Relaxed crystal structures

TiCoGe2 (Pbam), relaxed in r2SCAN:
{"group": "Pbam", "cell": {"a": 8.82, "b": 9.832, "c": 7.673}, "sites": [["Ti", "4g", 0.1667, 0.1823, 0], ["Ti", "8i", 0.1689, 0.4533, 0.2376], ["Co", "4e", 0, 0, 0.2468], ["Co", "8i", 0.0946, 0.7507, 0.2506], ["Ge", "4g", 0.041, 0.621, 0], ["Ge", "4g", 0.1291, 0.9008, 0], ["Ge", "4h", 0.0428, 0.62, 0.5], ["Ge", "4h", 0.1356, 0.9072, 0.5], ["Ge", "8i", 0.1594, 0.1828, 0.3392]]}

CoOsGe2 (P21), relaxed in r2SCAN:
{"group": "P2_1", "cell": {"a": 4.753, "b": 4.773, "c": 4.808, "beta": 90.84}, "sites": [["Os", "2a", 0.141, 0.136, 0.873], ["Co", "2a", 0.6325, 0.3739, 0.6183], ["Ge", "2a", 0.8246, 0.8444, 0.5907], ["Ge", "2a", 0.3451, 0.661, 0.9129]]}

Co3Ge (P63/mmc), relaxed in r2SCAN:
{"group": "P6_3/mmc", "cell": {"a": 5.019, "c": 4.137}, "sites": [["Co", "6h", 0.8337, 0.6674, 0.25], ["Ge", "2c", "1/3", "2/3", 0.25]]}

Tc5CoGe2 (Amm2), relaxed in r2SCAN:
{"group": "Amm2", "cell": {"a": 4.389, "b": 5.691, "c": 8.894}, "sites": [["Ge", "2a", 0, 0, 0.3333], ["Co", "2a", 0, 0, 0.842], ["Tc", "4d", 0, 0.2652, 0.0828], ["Ge", "2b", 0.5, 0, 0.6673], ["Tc", "2b", 0.5, 0, 0.1768], ["Tc", "4e", 0.5, 0.2464, 0.915]]}

Tc3CoGe4 (R3), relaxed in r2SCAN:
{"group": "R3", "cell": {"a": 6.823, "c": 8.376}, "sites": [["Co", "3a", 0, 0, 0.136], ["Tc", "9b", 0.342, 0.4232, 0.2908], ["Ge", "3a", 0, 0, 0.8535], ["Ge", "9b", 0.9494, 0.2298, 0.3846]]}

CoRh4Ge2 (P4/mmm), relaxed in r2SCAN:
{"group": "P4/mmm", "cell": {"a": 4.133, "c": 5.799}, "sites": [["Co", "1a", 0, 0, 0], ["Rh", "4i", 0, 0.5, 0.255], ["Ge", "1c", 0.5, 0.5, 0], ["Ge", "1b", 0, 0, 0.5]]}

Co5Rh16Ge7 (P4/mmm), relaxed in r2SCAN:
{"group": "P4/mmm", "cell": {"a": 8.249, "c": 5.822}, "sites": [["Co", "1a", 0, 0, 0], ["Co", "4j", 0.2428, 0.2428, 0], ["Ge", "2f", 0, 0.5, 0], ["Ge", "1c", 0.5, 0.5, 0], ["Ge", "4k", 0.2529, 0.2529, 0.5], ["Rh", "8s", 0.2526, 0, 0.2593], ["Rh", "8t", 0.2501, 0.5, 0.2501]]}

Co3Rh8Ge4 (P4/mmm), relaxed in r2SCAN:
{"group": "P4/mmm", "cell": {"a": 4.168, "c": 11.756}, "sites": [["Ge", "1a", 0, 0, 0], ["Ge", "1b", 0, 0, 0.5], ["Co", "1d", 0.5, 0.5, 0.5], ["Co", "2g", 0, 0, 0.2451], ["Ge", "2h", 0.5, 0.5, 0.2386], ["Rh", "4i", 0, 0.5, 0.1208], ["Rh", "4i", 0, 0.5, 0.373]]}

Co3Ir8Ge4 (P4/mmm), relaxed in r2SCAN:
{"group": "P4/mmm", "cell": {"a": 4.196, "c": 11.818}, "sites": [["Ge", "1a", 0, 0, 0], ["Ge", "1b", 0, 0, 0.5], ["Co", "1d", 0.5, 0.5, 0.5], ["Co", "2g", 0, 0, 0.2457], ["Ge", "2h", 0.5, 0.5, 0.2375], ["Ir", "4i", 0, 0.5, 0.1208], ["Ir", "4i", 0, 0.5, 0.3726]]}

Co5Rh16Ge7 (P4/mmm), relaxed in r2SCAN:
{"group": "P4/mmm", "cell": {"a": 5.835, "c": 11.621}, "sites": [["Co", "1a", 0, 0, 0], ["Ge", "1c", 0.5, 0.5, 0], ["Co", "2f", 0, 0.5, 0], ["Ge", "4i", 0, 0.5, 0.2511], ["Ge", "1b", 0, 0, 0.5], ["Ge", "1d", 0.5, 0.5, 0.5], ["Co", "2e", 0, 0.5, 0.5], ["Rh", "8r", 0.2509, 0.2509, 0.1276], ["Rh", "8r", 0.2498, 0.2498, 0.3725]]}

Co2CrGe (Fm-3m), relaxed in r2SCAN:
{"group": "Fm-3m", "cell": {"a": 5.688}, "sites": [["Co", "8c", 0.25, 0.25, 0.25], ["Cr", "4b", 0.5, 0.5, 0.5], ["Ge", "4a", 0, 0, 0]]}
